Relaxed structures: CaPt3B

In CaPt3B, one B atom in 8 was replaced by O or S. All runs used one cell of 40 atoms, in which the atoms and the lattice relaxed.

S substituting for B in CaPt3B (P4mm), 1 in 8, relaxed in r2SCAN:
{"group": "I4mm", "cell": {"a": 11.29, "c": 10.031}, "sites": [["B", "2a", 0, 0, 0.1556], ["B", "4b", 0, 0.5, 0.1489], ["B", "8c", 0.2489, 0.2489, 0.1488], ["Ca", "8d", 0, 0.2516, 0.0015], ["Ca", "8d", 0, 0.2525, 0.4995], ["Pt", "2a", 0, 0, 0.427], ["Pt", "2a", 0, 0, 0.9534], ["Pt", "4b", 0, 0.5, 0.4453], ["Pt", "8c", 0.1262, 0.1262, 0.2407], ["Pt", "8c", 0.1297, 0.1297, 0.7493], ["Pt", "8c", 0.2491, 0.2491, 0.4457], ["Pt", "16e", 0.1236, 0.3751, 0.2432], ["S", "2a", 0, 0, 0.6445]]}

S substituting for B in CaPt3B (P4mm), 1 in 8, relaxed in PBEsol:
{"group": "I4mm", "cell": {"a": 11.245, "c": 9.913}, "sites": [["B", "2a", 0, 0, 0.1585], ["B", "4b", 0, 0.5, 0.15], ["B", "8c", 0.2499, 0.2499, 0.6499], ["Ca", "8d", 0, 0.252, 0.4987], ["Ca", "8d", 0, 0.2521, 0.0007], ["Pt", "2a", 0, 0, 0.4247], ["Pt", "2a", 0, 0, 0.9543], ["Pt", "4b", 0, 0.5, 0.4444], ["Pt", "8c", 0.1267, 0.1267, 0.24], ["Pt", "8c", 0.1288, 0.1288, 0.7507], ["Pt", "8c", 0.2489, 0.2489, 0.4449], ["Pt", "16e", 0.124, 0.3752, 0.2434], ["S", "2a", 0, 0, 0.6433]]}

S substituting for B in CaPt3B (P4mm), 1 in 8, relaxed in HSE06:
{"group": "I4mm", "cell": {"a": 11.336, "c": 9.916}, "sites": [["B", "2a", 0, 0, 0.1599], ["B", "4b", 0, 0.5, 0.1527], ["B", "8c", 0.2483, 0.2483, 0.1526], ["Ca", "8d", 0, 0.2515, 0.9989], ["Ca", "8d", 0, 0.2519, 0.496], ["Pt", "2a", 0, 0, 0.4278], ["Pt", "2a", 0, 0, 0.9556], ["Pt", "4b", 0, 0.5, 0.447], ["Pt", "8c", 0.1264, 0.1264, 0.24], ["Pt", "8c", 0.1297, 0.1297, 0.7473], ["Pt", "8c", 0.2492, 0.2492, 0.4473], ["Pt", "16e", 0.1236, 0.3752, 0.2423], ["S", "2a", 0, 0, 0.6479]]}
